Relaxed structures: P6/mmm MgB2(10-11) on Pmmn TaNi3(010)

3 cells of MgB2(10-11) on 2 of TaNi3(010), with [01-1-1] along [10-1]; the film is strained by −2.4% and −4.3% in the plane and +1.5% along its normal. The learned potential PET-MAD placed the film on the substrate, for up to three pairs of terminations. DFT then relaxed up to 6 Å on each side of the interface, with the rest of the substrate held and the rest of the film rigid, and the same atoms of each slab alone.

The interface (36 B, 18 Mg, 30 Ni and 10 Ta atoms), relaxed in r2SCAN+rVV10:
94
Lattice="4.1985 4.4928 0 -4.1985 4.4928 0 0 0 38.4" pbc="T T F"
Ni -0.002 0.766 7.327
Ni -0.003 5.259 7.327
Ta -2.099 3.851 7.438
Ta 2.099 3.852 7.438
Ni -0.002 2.939 8.521
Ni -2.101 6.045 8.517
Ni 2.097 6.045 8.517
Ni -0.002 7.432 8.521
Ta -0.004 0.681 9.783
Ni -2.102 3.685 9.81
Ni 2.096 3.685 9.81
Ta -0.004 5.174 9.783
Ni -0.001 2.96 11.07
Ni -2.1 6.033 11.084
Ni 2.099 6.033 11.084
Ni -0.001 7.453 11.07
Ni 0 0.814 12.336
Ta -2.099 3.817 12.336
Ta 2.099 3.817 12.336
Ni 0 5.306 12.336
Ni -0.001 2.951 13.601
Ni -2.094 6.022 13.586
Ni 2.093 6.024 13.599
Ni 0.002 7.456 13.567
Ni 2.099 3.665 14.846
Ta -0.002 0.682 14.88
Ni -2.096 3.674 14.86
Ta 0.007 5.144 14.886
Ni 0.008 7.424 15.989
Ni 0.002 2.94 16.122
Ni -2.074 6.018 16.081
Ni 2.082 6.041 16.127
Ni -0.016 0.796 17.423
Ta -2.108 3.793 17.407
Ta 2.124 3.872 17.36
Ni -0.01 5.169 17.501
Ni -0.106 7.32 18.304
Ni -2.13 6.011 18.444
Ni 0.172 2.94 18.6
Ni 2.083 6.121 18.644
B 1.014 4.59 19.666
B 0.986 7.598 19.864
B 0.887 1.587 19.984
Mg 3.3 4.533 20.19
B 1.395 3.101 20.436
Mg -0.879 6.056 20.439
Mg -1.053 3.108 20.531
B -2.807 4.602 20.584
B 1.395 6.04 20.579
B 2.38 3.1 22.035
B -1.814 4.604 22.093
B 2.369 6.061 22.091
Mg 0.528 1.579 22.478
Mg 0.54 4.587 22.495
Mg 0.539 7.584 22.466
B -1.319 3.079 22.816
B 2.876 4.578 22.772
B -1.329 6.098 22.795
B -0.319 3.086 24.247
B 3.879 4.578 24.228
B -0.321 6.093 24.232
Mg 2.038 3.088 24.609
Mg -2.16 4.587 24.611
Mg 2.04 6.08 24.61
B 0.193 1.59 24.979
B 0.193 4.585 24.979
B 0.193 7.58 24.979
B 1.222 1.588 26.404
B 1.222 4.584 26.404
B 1.222 7.579 26.404
Mg -0.623 3.089 26.738
Mg 3.575 4.587 26.738
Mg -0.623 6.084 26.738
B 1.74 3.087 27.11
B -2.459 4.585 27.11
B 1.74 6.082 27.11
B -1.443 1.589 28.556
B 2.755 3.086 28.556
B -1.443 4.584 28.556
Mg 0.901 1.591 28.809
Mg 0.901 4.586 28.809
Mg 0.901 7.582 28.809
B -0.984 3.087 29.247
B 3.215 4.584 29.247
B -0.983 6.082 29.247
B 0.049 0.093 30.816
B 0.049 3.088 30.816
B 0.049 6.083 30.816
Mg 2.394 3.091 31.074
Mg -1.804 4.588 31.074
Mg 2.394 6.086 31.074
B 0.519 1.591 31.198
B 0.519 4.586 31.198
B 0.519 7.582 31.198

The strained slab of P6/mmm MgB2(10-11) alone (36 B and 18 Mg atoms), relaxed in r2SCAN+rVV10:
54
Lattice="4.1985 4.4928 0 -4.1985 4.4928 0 0 0 25.6" pbc="T T F"
B 1.047 1.57 7.185
B 1.047 4.565 7.185
B 1.047 7.561 7.185
Mg -0.843 3.068 7.359
Mg 3.355 4.565 7.359
Mg -0.843 6.063 7.359
B 1.48 3.068 7.554
B -2.718 4.565 7.555
B 1.48 6.063 7.553
B 2.468 3.067 9.2
B -1.731 4.564 9.2
B 2.468 6.062 9.2
Mg 0.581 1.569 9.622
Mg 0.581 4.564 9.622
Mg 0.581 7.56 9.623
B -1.28 3.067 9.863
B 2.918 4.564 9.863
B -1.28 6.062 9.864
B -0.273 3.067 11.352
B 3.926 4.564 11.352
B -0.272 6.062 11.352
Mg 2.08 3.067 11.726
Mg -2.119 4.564 11.726
Mg 2.08 6.062 11.726
B 0.225 1.569 12.09
B 0.225 4.564 12.09
B 0.225 7.559 12.09
B 1.254 1.568 13.515
B 1.254 4.563 13.515
B 1.254 7.558 13.515
Mg -0.592 3.068 13.849
Mg 3.607 4.566 13.849
Mg -0.592 6.064 13.849
B 1.772 3.067 14.221
B -2.427 4.564 14.221
B 1.772 6.062 14.221
B -1.412 1.568 15.666
B 2.787 3.066 15.666
B -1.412 4.563 15.666
Mg 0.933 1.571 15.92
Mg 0.933 4.566 15.92
Mg 0.933 7.561 15.92
B -0.952 3.066 16.358
B 3.247 4.564 16.358
B -0.952 6.061 16.358
B 0.081 3.067 17.926
B -4.118 4.565 17.926
B 0.081 6.062 17.926
Mg 2.426 3.07 18.185
Mg -1.772 4.568 18.185
Mg 2.426 6.065 18.185
B 0.55 1.571 18.309
B 0.55 4.566 18.309
B 0.55 7.561 18.309

The interface (36 B, 18 Mg, 30 Ni and 10 Ta atoms), relaxed in r2SCAN+rVV10:
94
Lattice="4.1985 4.4928 0 -4.1985 4.4928 0 0 0 38.4" pbc="T T F"
Ni -0.003 2.921 7.125
Ni -2.099 6.011 7.143
Ni 2.099 6.011 7.143
Ni -0.003 7.414 7.125
Ni -2.101 3.682 8.19
Ni 2.098 3.682 8.19
Ta 0.001 0.685 8.284
Ta 0.001 5.178 8.284
Ni -0.001 2.965 9.551
Ni -2.1 6.028 9.564
Ni 2.099 6.028 9.564
Ni -0.001 7.457 9.551
Ni -0.002 0.811 10.785
Ta -2.101 3.814 10.755
Ta 2.098 3.814 10.755
Ni -0.002 5.304 10.785
Ni 0 2.956 12.04
Ni -2.099 6.03 12.036
Ni 2.099 6.03 12.036
Ni 0 7.449 12.04
Ta -0.001 0.673 13.307
Ni -2.102 3.685 13.292
Ni 2.097 3.687 13.3
Ta 0 5.171 13.3
Ni 0 2.966 14.539
Ni -2.104 6.037 14.548
Ni 2.103 6.026 14.553
Ni 0.001 7.453 14.565
Ni -0.014 0.822 15.825
Ta -2.09 3.821 15.807
Ta 2.087 3.812 15.844
Ni -0.011 5.319 15.815
Ni -0.009 2.957 17.077
Ni -2.152 5.994 17.053
Ni 2.095 6.073 17.056
Ni 0.043 7.474 17.099
Ta 0.024 5.338 18.333
Ta -0.242 0.579 18.407
Ni 2.055 3.442 18.357
Ni -1.995 3.878 18.375
B -0.512 7.452 19.754
B -0.681 4.32 20.188
Mg -2.43 5.962 20.333
B -0.56 1.434 20.362
Mg -2.464 2.815 20.512
Mg 1.74 4.416 20.59
B -0.118 5.907 20.669
B -0.024 8.869 20.715
B -0.146 2.911 20.931
B -3.302 4.404 22.238
B 0.873 5.915 22.242
B 0.923 2.915 22.297
Mg -0.955 1.417 22.718
Mg -0.968 4.424 22.657
Mg -0.957 7.395 22.659
B 1.394 4.425 22.99
B -2.801 5.897 22.983
B 1.372 7.399 22.98
B -1.812 2.916 24.425
B 2.396 4.416 24.432
B -1.802 5.904 24.421
Mg 0.556 2.916 24.803
Mg -3.644 4.41 24.795
Mg 0.551 5.908 24.799
B -1.29 1.415 25.169
B -1.29 4.411 25.169
B -1.29 7.406 25.169
B -0.261 1.414 26.594
B -0.261 4.409 26.594
B -0.261 7.405 26.594
Mg -2.107 2.915 26.928
Mg 2.091 4.412 26.928
Mg -2.107 5.91 26.928
B 0.256 2.913 27.3
B -3.942 4.411 27.3
B 0.256 5.908 27.3
B 1.271 2.912 28.746
B -2.927 4.41 28.746
B 1.271 5.907 28.746
Mg -0.583 1.417 28.999
Mg -0.583 4.412 28.999
Mg -0.583 7.407 28.999
B -2.467 2.913 29.437
B 1.731 4.41 29.437
B -2.467 5.908 29.437
B -1.435 2.914 31.006
B 2.764 4.411 31.006
B -1.435 5.909 31.006
Mg 0.91 2.917 31.264
Mg -3.288 4.414 31.264
Mg 0.911 5.912 31.264
B -0.965 1.417 31.388
B -0.965 4.412 31.388
B -0.965 7.407 31.388

The interface (36 B, 18 Mg, 30 Ni and 10 Ta atoms), relaxed in r2SCAN+rVV10:
94
Lattice="4.1985 4.4928 0 -4.1985 4.4928 0 0 0 38.4" pbc="T T F"
Ni 0.002 2.906 6.946
Ni 0.002 7.399 6.946
Ni 0 0.746 7.874
Ni 0 5.239 7.874
Ta -2.097 3.84 8.002
Ta 2.102 3.84 8.002
Ni -2.098 6.043 9.15
Ni 2.1 6.043 9.15
Ni 0.001 2.914 9.265
Ni 0.001 7.407 9.265
Ta -0.001 0.677 10.423
Ni -2.1 3.688 10.447
Ni 2.098 3.688 10.447
Ta -0.001 5.169 10.423
Ni -0.001 2.959 11.716
Ni -2.099 6.029 11.715
Ni 2.099 6.029 11.715
Ni -0.001 7.452 11.716
Ni 0 0.814 12.972
Ta -2.099 3.817 12.972
Ta 2.099 3.817 12.972
Ni 0 5.306 12.972
Ni 0.015 2.972 14.205
Ni 2.103 6.029 14.209
Ni 0.006 7.432 14.24
Ni -2.076 6.031 14.25
Ta 0.045 0.653 15.477
Ni -2.068 3.71 15.47
Ni 2.123 3.679 15.499
Ta 0.01 5.184 15.572
Ni 0.067 2.894 16.625
Ni 2.146 6.075 16.688
Ni 0.04 7.418 16.745
Ni -2.038 6.061 16.896
Ta -1.969 3.748 17.945
Ni 0.127 0.69 17.969
Ta 2.08 4.081 17.973
Ni -0.159 5.237 18.842
Ni 0.273 2.676 18.921
Ni -0.048 7.67 19.087
B 3.345 4.938 20.059
B -0.913 3.576 20.208
B -0.759 6.489 20.444
Mg -2.759 5.018 20.573
Mg 1.581 6.448 20.569
Mg 1.483 3.566 20.814
B -0.317 1.991 20.85
B -0.425 4.996 21.024
B -0.38 8.005 21.043
B 0.617 2.002 22.395
B 0.63 5.027 22.455
B 0.628 8.01 22.461
Mg -1.225 3.507 22.79
Mg 2.986 5.023 22.824
Mg -1.229 6.505 22.853
B 1.119 3.502 23.163
B -3.075 5.017 23.157
B 1.141 6.512 23.156
B 2.127 3.515 24.597
B -2.067 5.011 24.594
B 2.139 6.513 24.591
Mg 0.292 2.017 24.964
Mg 0.293 5.01 24.965
Mg 0.295 8.009 24.966
B -1.551 3.514 25.337
B 2.647 5.011 25.337
B -1.551 6.509 25.337
B -0.522 3.513 26.762
B 3.676 5.01 26.762
B -0.522 6.508 26.762
Mg 1.83 3.516 27.097
Mg -2.368 5.013 27.097
Mg 1.831 6.511 27.097
B -0.005 2.016 27.469
B -0.005 5.011 27.469
B -0.005 8.007 27.469
B 1.01 2.015 28.914
B -3.188 3.513 28.914
B 1.01 5.01 28.914
Mg -0.844 3.515 29.167
Mg 3.355 5.013 29.167
Mg -0.843 6.511 29.167
B 1.47 3.513 29.605
B -2.728 5.011 29.605
B 1.47 6.508 29.605
B -1.696 2.017 31.174
B 2.503 3.514 31.174
B -1.696 5.012 31.174
Mg 0.65 2.02 31.432
Mg 0.65 5.015 31.432
Mg 0.65 8.01 31.432
B -1.226 3.515 31.556
B 2.972 5.013 31.556
B -1.226 6.51 31.556
